Relaxed point defects in Na2PrIO6 (P21/c)

Each is one defect in a periodic cell, named by the atoms that it adds and removes. Nearby atoms may have rearranged, and its site needn't be the most stable one. Unless it was free, the lattice is the bulk crystal's, which may come from another functional.

One O vacancy (I8Na16O47Pr8, charge +2), loosely relaxed in r2SCAN:
79
Lattice="-11.3258 0 -0.0053 -5.6469 5.8421 8.1303 5.6469 5.8421 -8.1303" pbc="T T T"
Na 2.81 5.725 -6.137
Na -2.912 5.567 -5.895
O -0.469 6.058 -5.944
O -6.158 5.905 -5.834
O 0.896 4.21 -4.463
O -4.685 4.221 -4.37
O 1.582 6.769 -4.437
O -4.17 6.834 -4.334
I -0.007 5.833 -4.12
I -5.686 5.788 -4.011
Pr 2.675 8.787 -3.934
O -1.587 4.883 -3.811
O -6.696 7.358 -3.684
O -0.893 7.452 -3.746
O -7.193 4.744 -3.6
O 0.447 5.628 -2.299
Na -5.375 3.107 -2.213
O -5.223 5.658 -2.187
Na -8.489 6.099 -2.187
Na -0.175 3.244 -2.095
Na -2.809 5.877 -2.069
Na -5.711 8.818 -1.993
Na -0.214 8.985 -2.045
O -3.048 2.93 -1.878
O -3.291 8.455 -1.782
O -9.194 2.465 -1.624
O -9.293 8.331 -1.632
O -7.502 10.182 -0.846
O -6.885 2.113 -0.453
O -1.87 10.347 -0.491
O -7.08 7.587 -0.412
O -1.218 7.806 -0.291
O -1.165 2.017 -0.232
O -1.784 4.561 -0.174
O -8.948 4.618 -0.144
Pr -5.669 11.596 -0.115
I -2.775 2.951 -0.02
Pr -11.194 5.995 0.005
I -8.465 8.796 0.007
I -2.791 8.781 -0.006
O -3.754 1.33 0.111
I -8.477 2.847 0.052
Pr -5.547 5.904 0.131
O -4.366 3.918 0.219
O -4.362 9.758 0.278
O -9.834 10.011 0.433
O -3.725 7.213 0.515
O -9.59 1.663 0.866
O -9.451 7.448 0.868
O -7.637 9.239 1.637
O -7.722 3.332 1.678
O -2.516 2.956 1.84
O -2.311 9.067 1.786
Na -5.469 2.614 1.949
Na -5.439 8.603 1.992
Na -11.263 8.711 1.951
Na -2.728 5.529 2.072
Na -8.521 5.644 2.176
Na -11.561 2.527 2.263
O -11.833 6.299 2.284
O -6.307 6.302 2.362
O -10.315 4.342 3.248
O -4.737 4.346 3.359
O -4.119 6.857 3.752
O -9.756 6.862 3.869
Pr -8.333 8.671 3.869
Pr -8.51 2.906 4.033
I -11.287 5.796 4.001
I -5.651 5.821 4.071
Pr -14.11 8.719 4.05
O -12.811 4.714 4.174
O -7.171 4.773 4.399
O -12.28 7.244 4.712
O -6.568 7.296 4.779
O -10.727 5.293 5.723
O -4.99 5.373 5.785
Na -14.061 5.964 5.789
Na -8.476 6.096 6.003
Pr -5.644 5.867 8.044

One O vacancy (I8Na16O47Pr8, charge +1, atomic moments summing to 0.8 μB), loosely relaxed in r2SCAN:
79
Lattice="-11.3258 0 -0.0053 -5.6469 5.8421 8.1303 5.6469 5.8421 -8.1303" pbc="T T T"
Na 2.881 5.714 -6.056
Na -3.019 5.526 -5.981
O -6.064 5.962 -5.854
O -0.734 6.279 -5.768
O 0.978 4.416 -4.84
O 1.479 6.965 -4.483
O -4.658 4.237 -4.371
O -4.086 6.807 -4.268
I 0.026 5.847 -4.083
Pr 2.763 2.972 -4.033
I -5.654 5.816 -4.027
O -1.415 4.716 -3.681
O -7.207 4.81 -3.694
O -6.652 7.394 -3.694
O -0.926 7.279 -3.326
O 0.784 5.419 -2.399
Na -8.335 6.252 -2.258
O -5.258 5.64 -2.186
Na -2.842 5.966 -2.178
Na -5.456 2.975 -2.145
Na -5.604 8.95 -2.054
Na -0.151 9.058 -2.006
Na -0.17 3.211 -1.939
O -9.245 2.455 -1.751
O -3.155 2.693 -1.845
O -3.212 8.546 -1.826
O -9.236 8.36 -1.709
O -7.464 10.144 -0.782
O -6.969 1.836 -0.488
O -1.874 4.535 -0.392
O -7.074 7.535 -0.431
O -1.894 10.43 -0.428
O -1.172 7.907 -0.254
O -1.199 1.984 -0.194
Pr 0.064 5.958 -0.143
I -8.507 2.868 -0.014
I -2.808 2.926 -0.017
I -8.469 8.748 -0.023
I -2.776 8.815 -0.022
Pr -5.493 5.904 0.148
Pr -5.7 11.594 0.091
O -4.42 3.867 0.175
O -4.406 9.688 0.224
O -3.763 1.332 0.359
O -9.944 4.073 0.372
O -3.655 7.177 0.423
O -9.87 9.928 0.398
O -9.459 7.346 0.731
O -9.392 1.463 0.765
O -7.678 3.41 1.646
O -7.696 9.162 1.657
O -2.44 3.158 1.811
O -2.362 9.054 1.79
Na -5.432 2.65 1.896
Na -11.393 2.815 1.99
Na -5.464 8.545 1.984
Na -11.317 8.607 1.986
Na -8.662 5.593 2.106
Na -2.676 5.649 2.117
O -11.665 6.01 2.207
O -6.384 6.278 2.365
O -4.715 4.38 3.308
O -4.162 6.925 3.607
O -10.305 4.247 3.692
O -9.708 6.819 3.815
Pr -8.366 2.842 3.945
Pr -8.336 8.659 3.929
I -11.28 5.837 4.035
I -5.63 5.842 4.051
Pr -2.903 3.028 4.152
O -12.854 4.858 4.264
O -12.262 7.42 4.37
O -7.093 4.742 4.474
O -6.538 7.305 4.792
O -4.875 5.423 5.74
O -10.901 5.667 5.867
Na -8.518 6.016 6.01
Na -13.912 6.088 5.965
Pr -5.581 5.897 8.023

One Na vacancy (I8Na15O48Pr8, charge -1), loosely relaxed in r2SCAN:
79
Lattice="-11.3258 0 -0.0053 -5.6469 5.8421 8.1303 5.6469 5.8421 -8.1303" pbc="T T T"
Na 2.919 5.687 -6.199
Na -3.055 5.542 -5.914
O -6.017 6.05 -5.91
O -0.873 6.396 -5.713
O 0.786 4.374 -4.96
O 1.439 6.877 -4.597
O -4.624 4.283 -4.455
O -4.085 6.855 -4.277
Pr -2.629 8.62 -4.214
I -5.651 5.834 -4.084
I -0.037 5.833 -4.099
Pr 2.583 3.139 -3.868
O -7.173 4.78 -3.933
Pr -8.601 8.677 -3.866
O -1.55 4.813 -3.669
O -6.603 7.422 -3.747
O -0.821 7.307 -3.229
O 0.76 5.252 -2.492
O -5.25 5.624 -2.27
Na -5.626 2.997 -2.082
Na -5.491 8.93 -2.137
Na -2.896 5.967 -1.938
O -3.112 8.614 -1.853
Na -0.236 9.106 -1.851
O -3.217 2.791 -1.833
Na -0.271 3.182 -1.835
O -9.331 2.367 -1.632
O -9.326 8.342 -1.594
O -7.638 4.308 -0.878
O -7.76 10.373 -0.707
O -7.027 1.822 -0.422
O -6.921 7.892 -0.422
O -1.752 4.465 -0.333
O -1.775 10.318 -0.291
O -1.337 1.846 -0.236
Pr -11.022 5.998 -0.213
O -1.256 7.718 -0.173
Pr -11.13 0.116 -0.08
I -8.501 2.904 -0.008
I -2.846 2.948 0.006
Pr -5.952 5.766 -0.038
I -8.491 8.809 0.033
I -2.815 8.75 0.005
Pr -5.845 11.568 0.144
O -4.364 4.037 0.231
O -4.354 9.807 0.163
O -3.918 1.403 0.32
O -3.866 7.201 0.273
O -9.98 3.989 0.409
O -10.024 9.774 0.54
O -9.232 7.254 0.802
O -9.361 1.475 0.853
O -7.698 3.438 1.631
O -7.696 9.276 1.694
O -2.475 3.068 1.841
Na -5.449 8.424 1.805
Na -5.406 2.686 1.87
O -2.52 8.917 1.853
Na -2.761 5.665 1.979
Na -11.405 2.865 2.093
Na -11.492 8.614 2.138
O -11.654 5.972 2.211
Na -8.649 5.548 2.297
O -6.311 6.219 2.328
O -4.754 4.289 3.448
O -10.248 4.273 3.748
O -4.106 6.871 3.668
O -9.801 6.882 3.876
Pr -8.371 8.685 3.95
I -11.334 5.817 4.056
I -5.625 5.836 4.054
O -12.846 4.726 4.264
O -12.396 7.365 4.384
O -7.17 4.83 4.452
O -6.5 7.378 4.701
O -4.969 5.444 5.784
Na -13.985 6.108 5.819
O -10.982 5.659 5.902
Na -8.58 5.946 6.161

One Pr vacancy (I8Na16O48Pr7, charge -3), loosely relaxed in r2SCAN:
79
Lattice="-11.3258 0 -0.0053 -5.6469 5.8421 8.1303 5.6469 5.8421 -8.1303" pbc="T T T"
Na 3.072 5.623 -6.507
Na -3.358 5.509 -6.254
O -0.587 6.052 -5.849
O -6.229 6.035 -5.741
O -4.72 4.268 -4.512
O 0.91 4.258 -4.536
O 1.529 6.843 -4.472
O -4.138 6.849 -4.374
I -0.005 5.83 -4.073
I -5.677 5.831 -4.015
O -1.527 4.815 -3.664
O -7.158 4.756 -3.577
O -0.948 7.386 -3.607
O -6.643 7.354 -3.453
O -5.053 5.562 -2.257
O 0.586 5.607 -2.296
Na -5.721 3.176 -2.064
Na -8.445 6.109 -2.077
Na -2.766 6.074 -2.107
Na -5.737 9.038 -1.99
Na 0.053 2.836 -1.889
O -8.964 2.678 -1.783
O -3.433 2.73 -1.785
O -3.457 8.397 -1.789
O -9.065 8.524 -1.79
Na -0.034 9.52 -1.446
O -7.583 4.549 -0.505
O -1.926 4.53 -0.459
O -7.497 10.282 -0.508
O -2.049 10.287 -0.486
O -1.365 1.912 -0.382
O -6.965 7.724 -0.405
O -6.831 2.023 -0.339
O -1.302 7.764 -0.344
I -2.837 2.938 -0.007
I -8.431 2.956 0.011
Pr -11.321 5.843 -0.007
Pr -5.663 5.841 -0.004
I -8.485 8.748 -0.006
I -2.89 8.729 -0.019
O -10.021 3.915 0.337
O -4.489 9.663 0.328
O -4.36 3.958 0.391
O -9.952 9.782 0.369
O -9.266 1.395 0.48
O -3.82 1.399 0.485
O -3.745 7.137 0.494
O -9.399 7.162 0.459
Na -11.286 2.158 1.434
O -2.264 3.156 1.78
O -7.861 3.288 1.779
O -7.884 8.965 1.77
O -2.361 9 1.777
Na -11.371 8.852 1.876
Na -5.583 2.638 1.973
Na -8.56 5.608 2.104
Na -2.875 5.576 2.065
Na -5.597 8.511 2.053
O -6.277 6.127 2.248
O -11.904 6.081 2.285
O -4.686 4.332 3.434
O -10.361 4.305 3.588
O -4.169 6.927 3.563
O -9.792 6.876 3.653
I -5.65 5.853 4.005
Pr -8.483 2.92 4.06
Pr -2.825 2.925 4.064
I -11.31 5.855 4.06
Pr -14.145 8.759 4.06
Pr -8.483 8.764 4.058
O -7.189 4.837 4.363
O -12.839 4.834 4.455
O -12.228 7.423 4.53
O -6.601 7.418 4.504
O -5.096 5.643 5.729
O -10.725 5.628 5.835
Na -7.968 6.175 6.252
Na -14.418 6.058 6.532
Pr -11.308 5.842 8.121

O in place of one Na atom (I8Na15O49Pr8, charge +1), loosely relaxed in r2SCAN:
80
Lattice="-11.3258 0 -0.0053 -5.6469 5.8421 8.1303 5.6469 5.8421 -8.1303" pbc="T T T"
Na -3.102 5.591 -6.112
Na 2.882 5.585 -6.146
O -6.078 6.063 -5.907
O -0.862 5.969 -5.817
O 1.384 6.988 -4.848
O -4.624 4.277 -4.57
O 1.006 4.42 -4.584
O -4.02 6.793 -4.397
I 0.002 5.941 -4.206
I -5.601 5.833 -4.098
Pr -8.457 8.671 -4.061
Pr -8.482 2.99 -3.954
Pr -2.755 2.956 -4.03
O -7.135 4.832 -3.852
O -6.464 7.458 -3.703
O -0.897 7.446 -3.6
O -1.192 4.851 -3.271
O -5.101 5.574 -2.312
O 1.017 6.037 -2.252
O -9.115 6.827 -2.187
Na -5.672 3.06 -1.954
Na -5.66 8.943 -1.983
Na -0.315 9.073 -2.015
Na -0.111 3.071 -1.906
Na -2.812 6.089 -1.926
O -9.194 2.513 -1.754
O -3.319 2.798 -1.798
O -9.431 8.233 -1.752
O -3.322 8.549 -1.813
O -7.524 4.29 -0.659
O -7.69 10.188 -0.722
O -7.059 1.74 -0.392
O -1.339 1.851 -0.36
O -7.017 7.742 -0.407
O -1.881 10.287 -0.399
O -1.823 4.456 -0.331
O -1.307 7.699 -0.35
Pr -5.805 5.761 -0.077
I -8.52 2.86 -0.025
I -2.843 2.905 0.01
I -2.851 8.713 0.003
Pr -5.719 11.603 0.018
Pr -11.278 5.852 0.105
I -8.461 8.731 0.148
O -3.848 1.341 0.338
O -10.019 3.938 0.319
O -4.4 9.723 0.327
O -4.356 3.946 0.354
O -3.82 7.146 0.375
O -10.002 9.733 0.402
O -9.489 1.383 0.601
O -9.358 7.234 0.768
O -7.888 3.206 1.719
O -2.326 3.016 1.809
O -2.372 8.91 1.808
O -7.74 9.158 1.786
Na -11.287 2.651 1.98
Na -5.573 2.771 1.97
Na -5.419 8.408 2.023
Na -2.914 5.623 2.054
Na -11.345 8.606 2.078
Na -8.513 5.596 2.249
O -6.22 6.092 2.273
O -11.842 6.192 2.312
O -4.631 4.311 3.509
O -10.317 4.365 3.508
O -4.127 6.915 3.664
O -9.771 6.922 3.839
Pr -8.51 2.909 3.999
I -5.606 5.824 4.037
I -11.309 5.857 4.086
O -12.825 4.785 4.339
O -7.125 4.78 4.419
O -12.284 7.374 4.615
O -6.568 7.356 4.585
O -5.012 5.516 5.8
O -10.795 5.521 5.861
Na -14.056 6.078 5.946
Na -8.475 6.041 6.068
Pr -5.625 5.858 8.053

O in place of one Pr atom (I8Na16O49Pr7, charge -1, atomic moments summing to 1.7 μB), loosely relaxed in r2SCAN:
80
Lattice="-11.3258 0 -0.0053 -5.6469 5.8421 8.1303 5.6469 5.8421 -8.1303" pbc="T T T"
Na -3.531 5.664 -6.137
Na 2.959 5.777 -6.057
O -5.952 6.014 -5.8
O -0.784 6.378 -5.714
O 1.068 4.542 -4.868
O 1.385 7.132 -4.397
O -4.57 4.274 -4.326
I 0.011 5.863 -4.057
O -4.128 6.89 -4.126
I -5.674 5.847 -3.983
O -7.195 4.758 -3.884
Pr -8.565 2.937 -3.8
O -1.355 4.593 -3.73
O -6.759 7.391 -3.658
O -1.018 7.206 -3.229
O 0.776 5.378 -2.389
Na -5.551 3.033 -2.179
O -5.343 5.666 -2.157
Na -8.254 6.107 -2.25
Na -2.939 6.104 -2.063
Na -5.498 8.749 -2.147
Na -0.285 3.26 -1.967
O -2.848 2.509 -1.822
O -3.198 8.53 -1.85
Na -0.44 9.301 -1.714
O -9.375 2.443 -1.46
O -9.567 8.028 -1.435
O -7.673 9.956 -1.253
O -7.42 4.209 -1.089
O -0.318 0.495 -0.438
O -7.232 7.499 -0.383
O -7.123 1.697 -0.298
O -1.74 4.303 -0.314
O -1.97 10.223 -0.184
O -4.508 3.773 -0.054
Pr -10.966 6.229 -0.115
O -1.378 7.649 -0.147
O -0.487 1.625 0.003
I -2.936 2.905 -0.028
I -8.388 3.064 0.029
I -2.952 8.671 0
I -8.532 8.802 -0.022
Pr -6.03 11.355 0.063
O -4.563 9.622 0.156
O -3.724 1.228 0.252
Pr -5.9 5.652 0.288
O -3.941 7.064 0.298
O -9.83 10.093 0.254
O -9.649 4.404 0.363
O -9.373 7.667 1.224
O -9.224 1.992 1.306
O -7.492 9.57 1.392
O -7.346 3.768 1.477
Na -11.636 9.527 1.661
Na -5.346 2.525 1.821
O -2.497 2.924 1.765
O -2.666 8.752 1.882
Na -5.27 8.542 2.007
Na -2.592 6.07 2.086
O -11.48 6.036 2.215
Na -11.459 2.719 2.338
Na -8.765 5.573 2.289
O -6.643 6.634 2.446
O -4.825 4.67 2.7
O -4.279 7.06 3.608
Pr -8.268 2.723 3.657
O -10.197 4.247 3.712
Pr -8.302 8.592 3.652
I -5.677 5.85 3.913
O -12.811 4.728 3.998
I -11.278 5.792 4.061
O -9.706 6.819 4.068
O -7.085 4.661 4.291
Pr -3.135 3.251 4.442
O -12.336 7.326 4.412
O -6.529 7.131 4.969
O -4.689 4.981 5.267
O -11.028 5.515 5.898
Na -8.525 5.818 6.097
Na -14.913 5.997 6.894

I in place of one Pr atom (I9Na16O48Pr7, charge +4), loosely relaxed in r2SCAN:
80
Lattice="-11.3258 0 -0.0053 -5.6469 5.8421 8.1303 5.6469 5.8421 -8.1303" pbc="T T T"
O -6.198 6.059 -6.313
Na -2.875 5.672 -6.156
Na 2.796 5.602 -6.037
O -0.528 6.044 -5.866
O -4.805 4.231 -4.556
O 0.956 4.29 -4.496
O -4.094 6.766 -4.51
O 1.495 6.888 -4.39
Pr -2.862 2.925 -4.064
I -5.62 5.815 -4.089
I -0.025 5.838 -4.064
Pr 2.817 8.759 -4.064
O -7.248 4.952 -3.904
O -6.507 7.439 -3.875
O -1.542 4.795 -3.73
O -1.009 7.391 -3.636
O -5.159 5.63 -2.308
O 0.476 5.635 -2.26
Na -8.547 6.011 -2.156
Na -2.713 6.048 -2.129
Na -5.724 9.068 -2.077
Na -5.691 3.027 -1.972
Na -0.087 3.159 -2.023
Na -0.095 9.04 -2.02
O -9.143 2.713 -1.805
O -9.135 8.575 -1.763
O -3.348 2.523 -1.724
O -3.306 8.727 -1.709
O -1.799 4.271 -0.57
O -7.598 10.356 -0.54
O -1 1.584 -0.429
O -7.147 1.793 -0.417
O -7.611 4.455 -0.429
O -7.021 7.753 -0.362
O -1.285 7.8 -0.38
O -1.561 10.626 -0.4
I -8.582 2.915 -0.061
Pr -5.66 0.019 -0.017
I -2.865 2.877 0.038
Pr -5.691 5.839 0.023
Pr -0.027 5.833 0.025
I -8.497 8.819 -0.042
I -2.802 8.745 0.08
O -9.735 1.074 0.35
O -10.106 3.866 0.369
O -4.366 3.901 0.37
O -4.198 9.906 0.436
O -10.313 10.131 0.399
O -3.694 1.309 0.544
O -3.772 7.233 0.516
O -9.591 7.432 0.541
O -8.108 2.904 1.737
O -2.207 3.142 1.749
O -8.033 9.158 1.728
O -2.18 9.014 1.793
Na -11.269 2.633 2.014
Na -11.246 8.552 1.976
Na -5.663 8.697 2.018
Na -5.687 2.622 2.149
Na -8.627 5.652 2.109
Na -2.861 5.653 2.215
O -6.218 6.045 2.342
O -11.905 6.125 2.29
O -10.36 4.323 3.54
O -9.824 6.903 3.706
O -4.777 4.292 3.852
O -4.142 6.804 3.899
Pr -8.531 2.933 4.078
I -11.33 5.853 4.064
I -5.728 5.873 4.124
Pr -14.144 8.76 4.059
O -12.84 4.795 4.405
O -7.211 4.848 4.542
O -12.297 7.383 4.587
O -6.616 7.417 4.596
O -10.761 5.587 5.839
Na -8.427 6.049 6.135
Na -14.123 6.087 6.062
O -5.119 5.644 6.26
I -5.659 5.849 8.117

I in place of one Pr atom (I9Na16O48Pr7, charge +3, atomic moments summing to 0.9 μB), loosely relaxed in r2SCAN:
80
Lattice="-11.3258 0 -0.0053 -5.6469 5.8421 8.1303 5.6469 5.8421 -8.1303" pbc="T T T"
O -6.188 6.049 -6.193
Na -2.868 5.661 -6.14
Na 2.771 5.598 -6.035
O -0.536 6.048 -5.859
O -4.807 4.229 -4.556
O 0.945 4.285 -4.504
O -4.099 6.768 -4.502
O 1.495 6.883 -4.397
Pr -2.86 2.922 -4.059
I -5.639 5.817 -4.105
I -0.024 5.837 -4.061
Pr 2.814 8.76 -4.067
O -7.259 4.943 -3.878
O -6.518 7.444 -3.845
O -1.546 4.801 -3.72
O -1.003 7.391 -3.627
O -5.17 5.628 -2.315
O 0.49 5.632 -2.262
Na -8.527 6.021 -2.124
Na -2.742 6.054 -2.116
Na -5.734 9.047 -2.054
Na -5.696 3.065 -1.964
Na -0.084 3.157 -2.015
Na -0.086 9.012 -2.034
O -9.127 2.718 -1.798
O -9.119 8.57 -1.766
O -3.364 2.526 -1.731
O -3.318 8.71 -1.723
O -1.805 4.291 -0.573
O -7.596 10.355 -0.524
O -1.117 1.642 -0.373
O -7.105 1.821 -0.405
O -7.599 4.456 -0.433
O -7.024 7.76 -0.351
O -1.283 7.795 -0.384
O -1.641 10.542 -0.394
Pr -5.662 0.021 -0.018
I -0.032 0.003 0.002
I -8.572 2.908 -0.042
I -2.847 2.869 0.029
Pr -5.688 5.845 0.02
Pr -0.03 5.83 0.024
I -8.516 8.822 -0.027
I -2.791 8.768 0.064
O -9.651 1.183 0.387
O -10.084 3.894 0.379
O -4.345 3.918 0.356
O -4.22 9.893 0.432
O -10.224 10.047 0.372
O -3.764 7.243 0.493
O -9.572 7.389 0.533
O -3.724 1.326 0.557
O -8.023 9.135 1.745
O -8.058 2.969 1.751
O -2.213 3.153 1.753
O -2.186 9.009 1.794
Na -11.272 2.653 2.014
Na -11.241 8.528 1.976
Na -5.661 8.661 2.001
Na -5.668 2.639 2.114
Na -8.603 5.645 2.097
Na -2.888 5.646 2.18
O -11.922 6.122 2.294
O -6.201 6.065 2.338
O -10.372 4.319 3.536
O -9.825 6.894 3.698
O -4.769 4.285 3.795
O -4.133 6.813 3.872
Pr -8.529 2.932 4.07
I -11.336 5.851 4.064
I -5.713 5.866 4.129
Pr -14.146 8.758 4.064
O -12.846 4.8 4.42
O -7.219 4.846 4.5
O -12.288 7.384 4.597
O -6.615 7.415 4.593
O -10.755 5.575 5.834
O -5.153 5.623 6.128
Na -8.434 6.04 6.107
Na -14.128 6.089 6.067
